Relaxed structures from a DFT study of Sc in place of Al at the 180° domain wall on (21-30) in wurtzite AlN

They can include metastable forms and reference structures, such as a clean host or a free molecule. Learned potentials proposed many of the starting structures, and made any amorphous part.

The defect with the wall at one place (Al107N108Sc), relaxed in r2SCAN+rVV10:
216
Lattice="9.8285 0 0 0 8.3758 0 -0.0001 2.9919 28.0527" pbc="T T T"
N 2.597 0.244 0.379
N 7.51 0.244 0.379
Al 4.521 0.256 0.385
Al 9.435 0.256 0.385
N 0.139 2.026 0.724
Al 2.063 2.012 0.727
N 5.053 2.026 0.725
Al 6.977 2.012 0.727
N 2.594 5.636 1.417
Al 4.521 5.639 1.426
N 7.507 5.636 1.417
Al 9.435 5.639 1.425
N 0.152 7.424 1.743
Al 2.046 7.418 1.735
N 5.066 7.424 1.744
Al 6.96 7.418 1.736
N 2.607 2.641 2.434
Al 4.504 2.639 2.43
N 7.521 2.641 2.434
Al 9.418 2.639 2.428
N 0.15 4.428 2.775
Al 2.048 4.433 2.771
N 5.064 4.428 2.779
Al 6.962 4.433 2.772
N 2.603 8.023 3.465
Al 4.504 8.025 3.471
N 7.517 8.023 3.466
Al 9.419 8.025 3.469
N 0.146 1.441 3.809
Al 2.049 1.44 3.812
N 5.06 1.442 3.812
Al 6.963 1.44 3.813
N 2.604 5.03 4.5
Al 4.505 5.03 4.504
N 7.517 5.03 4.5
Al 9.419 5.03 4.498
N 0.146 6.823 4.842
Al 2.05 6.824 4.843
N 5.06 6.824 4.846
Al 6.963 6.825 4.844
N 2.603 2.039 5.537
Al 4.505 2.038 5.537
N 7.517 2.039 5.537
Al 9.42 2.038 5.532
N 0.147 3.832 5.869
Al 2.049 3.833 5.877
N 5.06 3.832 5.88
Al 6.961 3.833 5.878
N 2.603 7.423 6.571
Al 4.505 7.423 6.572
N 7.517 7.423 6.571
Al 9.42 7.422 6.568
N 0.146 0.839 6.909
Al 2.048 0.841 6.915
N 5.059 0.841 6.918
Al 6.962 0.841 6.916
N 2.605 4.432 7.6
Al 4.506 4.431 7.605
N 7.514 4.432 7.602
Al 9.417 4.432 7.587
N 0.146 6.22 7.943
Al 2.049 6.224 7.949
N 5.059 6.225 7.952
Al 6.961 6.225 7.95
N 2.601 1.44 8.643
Al 4.504 1.44 8.644
N 7.518 1.439 8.642
Al 9.422 1.438 8.633
N 0.145 3.239 8.951
Al 2.047 3.238 8.977
N 5.061 3.234 8.985
Al 6.961 3.234 8.982
N 2.603 6.821 9.675
Al 4.505 6.823 9.678
N 7.515 6.821 9.677
Al 9.418 6.814 9.667
N 0.145 8.597 9.999
Al 2.047 8.612 10.019
N 5.06 8.618 10.023
Al 6.96 8.617 10.02
N 2.612 3.845 10.698
Al 4.507 3.84 10.708
N 7.51 3.832 10.711
Al 9.417 3.834 10.668
N 0.141 5.628 11.064
Al 2.047 5.631 11.061
N 5.063 5.631 11.063
Al 6.964 5.629 11.063
N 2.613 9.204 11.747
N 7.508 9.218 11.749
Al 9.415 9.206 11.712
Al 4.508 9.21 11.753
N 0.188 2.591 11.937
Al 2.069 2.624 12.049
N 5.03 2.639 12.098
Al 6.937 2.637 12.091
N 2.61 6.238 12.782
Al 4.506 6.235 12.787
N 7.511 6.226 12.796
Al 9.417 6.27 12.789
Al 2.043 8.027 13.135
N 5.063 8.024 13.145
Al 6.961 8.022 13.137
N 0.138 8.059 13.136
N 2.534 3.237 13.832
Al 4.48 3.235 13.838
N 7.435 3.232 13.831
Sc 9.52 3.231 13.838
N 5.034 5.034 14.181
Al 6.936 5.033 14.185
Al 2.068 5.08 14.196
N 0.19 5.194 14.213
N 2.611 8.597 14.874
Al 4.5 8.612 14.881
N 7.514 8.613 14.874
Al 9.413 8.591 14.908
Al 2.088 2 15.238
N 5.008 2.031 15.209
Al 6.945 2.02 15.195
N 0.176 1.927 15.331
N 2.609 5.647 15.915
N 7.499 5.633 15.899
Al 4.525 5.659 15.904
Al 9.427 5.675 15.923
N 5.057 7.427 16.25
Al 6.975 7.409 16.243
N 0.131 7.419 16.285
Al 2.056 7.41 16.252
N 2.192 2.644 17.034
Al 5.139 2.647 17.018
N 7.064 2.626 17.002
Al 0.265 2.632 17.064
Al 2.71 4.415 17.366
N 4.633 4.425 17.357
Al 7.605 4.394 17.352
N 9.533 4.409 17.355
N 7.085 8.025 18.048
Al 0.24 8.039 18.075
N 2.17 8.034 18.055
Al 5.157 8.031 18.059
Al 2.724 9.81 18.386
N 4.615 9.814 18.385
Al 7.626 9.81 18.369
N 9.521 9.817 18.412
Al 0.256 5.032 19.064
N 2.154 5.037 19.07
Al 5.176 5.033 19.064
N 7.073 5.03 19.064
Al 2.714 6.828 19.41
N 4.613 6.822 19.413
Al 7.629 6.824 19.406
N 9.527 6.821 19.42
Al 0.257 10.418 20.125
N 2.159 10.418 20.111
Al 5.173 10.419 20.11
N 7.072 10.416 20.102
Al 2.713 3.836 20.45
N 4.615 3.837 20.446
Al 7.628 3.833 20.447
N 9.53 3.837 20.451
Al 0.256 7.422 21.145
N 2.158 7.424 21.14
Al 5.171 7.423 21.14
N 7.072 7.422 21.136
Al 2.713 9.218 21.486
N 4.616 9.217 21.483
Al 7.625 9.217 21.481
N 9.528 9.215 21.491
Al 0.255 4.434 22.175
N 2.158 4.434 22.174
Al 5.169 4.432 22.172
N 7.072 4.433 22.171
Al 2.712 6.227 22.518
N 4.615 6.226 22.517
Al 7.626 6.226 22.516
N 9.528 6.226 22.52
Al 0.254 9.816 23.215
N 2.158 9.817 23.211
Al 5.169 9.816 23.21
N 7.071 9.817 23.208
Al 2.713 3.236 23.549
Al 7.627 3.236 23.548
N 4.614 3.236 23.551
N 9.529 3.236 23.552
Al 0.255 6.825 24.243
N 2.157 6.824 24.243
Al 5.169 6.825 24.241
N 7.071 6.823 24.241
Al 2.714 8.616 24.584
N 4.615 8.618 24.588
Al 7.627 8.616 24.583
N 9.528 8.617 24.59
Al 0.256 3.832 25.281
N 2.154 3.837 25.275
Al 5.17 3.832 25.28
N 7.068 3.837 25.273
Al 2.714 5.626 25.624
N 4.611 5.624 25.619
Al 7.628 5.626 25.624
N 9.525 5.624 25.62
Al 0.257 9.223 26.319
N 2.152 9.217 26.31
Al 5.172 9.223 26.318
N 7.066 9.217 26.309
Al 2.696 11.002 26.627
N 4.624 11.005 26.635
Al 7.61 11.002 26.627
N 9.538 11.005 26.635
N 2.165 6.239 27.329
N 7.079 6.239 27.329
Al 0.24 6.253 27.326
Al 5.154 6.253 27.326
Al 2.697 8.009 27.668
N 4.622 8.021 27.674
Al 7.611 8.009 27.668
N 9.535 8.021 27.674

The defect with the wall at one place (Al107N108Sc), relaxed in r2SCAN+rVV10:
216
Lattice="9.8285 0 0 0 8.3758 0 -0.0001 2.9919 28.0527" pbc="T T T"
N 2.596 0.244 0.379
N 7.51 0.244 0.379
Al 4.52 0.256 0.385
Al 9.434 0.256 0.385
N 0.138 2.026 0.723
Al 2.063 2.013 0.727
N 5.052 2.026 0.724
Al 6.977 2.013 0.727
N 2.594 5.637 1.417
Al 4.521 5.639 1.426
N 7.507 5.636 1.417
Al 9.435 5.639 1.425
N 0.152 7.424 1.743
Al 2.046 7.418 1.735
N 5.066 7.424 1.744
Al 6.96 7.418 1.736
N 2.607 2.641 2.433
Al 4.504 2.639 2.429
N 7.521 2.641 2.433
Al 9.418 2.639 2.428
N 0.15 4.429 2.775
Al 2.048 4.433 2.771
N 5.064 4.429 2.778
Al 6.962 4.433 2.772
N 2.604 8.024 3.465
Al 4.505 8.025 3.471
N 7.518 8.024 3.466
Al 9.419 8.025 3.469
N 0.147 1.442 3.808
Al 2.049 1.44 3.812
N 5.061 1.442 3.812
Al 6.963 1.44 3.812
N 2.605 5.031 4.499
Al 4.505 5.03 4.504
N 7.518 5.03 4.5
Al 9.419 5.031 4.498
N 0.147 6.824 4.842
Al 2.05 6.825 4.843
N 5.061 6.825 4.846
Al 6.964 6.825 4.844
N 2.604 2.039 5.536
Al 4.506 2.039 5.537
N 7.518 2.039 5.536
Al 9.421 2.039 5.532
N 0.148 3.833 5.868
Al 2.05 3.834 5.876
N 5.061 3.833 5.88
Al 6.962 3.834 5.878
N 2.604 7.424 6.57
Al 4.506 7.424 6.572
N 7.518 7.423 6.571
Al 9.421 7.423 6.568
N 0.147 0.84 6.909
Al 2.049 0.842 6.914
N 5.061 0.842 6.917
Al 6.964 0.842 6.916
N 2.607 4.433 7.599
Al 4.508 4.432 7.605
N 7.516 4.433 7.602
Al 9.418 4.433 7.586
N 0.147 6.221 7.942
Al 2.05 6.224 7.948
N 5.061 6.226 7.952
Al 6.963 6.226 7.95
N 2.602 1.441 8.642
Al 4.505 1.441 8.643
N 7.52 1.44 8.641
Al 9.423 1.439 8.632
N 0.146 3.24 8.951
Al 2.049 3.239 8.977
N 5.062 3.235 8.985
Al 6.963 3.235 8.983
N 2.605 6.822 9.675
Al 4.508 6.824 9.679
N 7.518 6.822 9.678
Al 9.42 6.815 9.667
N 0.147 8.598 9.998
Al 2.049 8.613 10.018
N 5.062 8.619 10.022
Al 6.963 8.618 10.019
N 2.615 3.846 10.698
Al 4.51 3.842 10.708
N 7.512 3.834 10.713
Al 9.419 3.836 10.668
N 0.142 5.63 11.065
Al 2.049 5.632 11.061
N 5.065 5.633 11.065
Al 6.966 5.631 11.064
N 2.616 9.204 11.745
N 7.511 9.22 11.748
Al 9.417 9.207 11.71
Al 4.511 9.21 11.751
N 0.191 2.593 11.935
Al 2.073 2.624 12.05
N 5.032 2.639 12.098
Al 6.94 2.637 12.095
N 2.611 6.24 12.783
Al 4.509 6.235 12.79
N 7.514 6.23 12.797
Al 9.421 6.271 12.793
Al 2.047 8.032 13.136
N 5.066 8.027 13.143
Al 6.965 8.028 13.139
N 0.142 8.064 13.136
N 2.532 3.231 13.834
Al 4.485 3.235 13.833
N 7.437 3.231 13.834
Sc 9.526 3.23 13.833
N 5.031 5.035 14.184
Al 6.939 5.033 14.179
Al 2.071 5.077 14.189
N 0.188 5.194 14.216
N 2.614 8.601 14.873
Al 4.506 8.606 14.878
N 7.517 8.619 14.875
Al 9.42 8.587 14.908
N 5.035 2.033 15.223
Al 6.939 2.031 15.231
Al 2.071 2.004 15.268
N 0.195 1.93 15.359
N 2.618 5.63 15.931
Al 4.506 5.635 15.931
N 7.515 5.622 15.911
Al 9.413 5.653 15.947
Al 2.058 7.411 16.246
N 5.053 7.417 16.244
Al 6.977 7.411 16.236
N 0.13 7.411 16.281
N 7.502 2.638 16.942
Al 4.527 2.663 16.944
Al 9.433 2.639 16.982
N 2.613 2.654 16.955
N 0.135 4.422 17.288
Al 2.063 4.419 17.282
N 5.06 4.432 17.285
Al 6.981 4.415 17.279
N 7.076 8.014 18.045
Al 0.24 8.041 18.068
N 2.166 8.028 18.05
Al 5.154 8.03 18.051
Al 2.706 9.793 18.404
N 4.63 9.802 18.396
Al 7.598 9.784 18.406
N 9.519 9.798 18.432
Al 0.237 5.039 19.097
N 2.164 5.038 19.085
Al 5.156 5.039 19.092
N 7.085 5.034 19.084
Al 2.713 6.82 19.405
N 4.608 6.824 19.412
Al 7.629 6.817 19.405
N 9.523 6.824 19.42
Al 0.255 10.416 20.117
N 2.154 10.419 20.109
Al 5.169 10.417 20.104
N 7.063 10.418 20.112
Al 2.711 3.837 20.442
N 4.609 3.832 20.447
Al 7.626 3.834 20.444
N 9.524 3.831 20.454
Al 0.254 7.426 21.145
N 2.156 7.425 21.137
Al 5.169 7.426 21.14
N 7.07 7.424 21.135
Al 2.711 9.217 21.487
N 4.612 9.218 21.485
Al 7.625 9.216 21.487
N 9.527 9.217 21.494
Al 0.254 4.432 22.178
N 2.156 4.432 22.172
Al 5.168 4.431 22.174
N 7.069 4.431 22.172
Al 2.71 6.226 22.515
N 4.613 6.225 22.515
Al 7.623 6.226 22.515
N 9.527 6.225 22.518
Al 0.252 9.816 23.215
N 2.156 9.817 23.211
Al 5.166 9.816 23.211
N 7.069 9.817 23.211
Al 2.711 3.236 23.549
Al 7.625 3.236 23.549
N 4.612 3.236 23.551
N 9.527 3.236 23.554
Al 0.253 6.825 24.242
N 2.156 6.823 24.241
Al 5.168 6.825 24.24
N 7.069 6.823 24.241
Al 2.712 8.615 24.584
N 4.613 8.617 24.588
Al 7.626 8.615 24.584
N 9.527 8.617 24.591
Al 0.254 3.832 25.282
N 2.152 3.837 25.275
Al 5.168 3.832 25.281
N 7.066 3.837 25.275
Al 2.713 5.626 25.623
N 4.61 5.624 25.619
Al 7.627 5.626 25.624
N 9.524 5.624 25.62
Al 0.256 9.223 26.319
N 2.151 9.217 26.31
Al 5.171 9.223 26.318
N 7.064 9.217 26.31
Al 2.696 11.002 26.627
N 4.623 11.005 26.635
Al 7.609 11.002 26.627
N 9.537 11.005 26.636
N 2.164 6.239 27.328
N 7.078 6.239 27.328
Al 0.24 6.253 27.326
Al 5.154 6.252 27.326
Al 2.697 8.009 27.668
N 4.621 8.021 27.674
Al 7.61 8.009 27.668
N 9.534 8.021 27.674
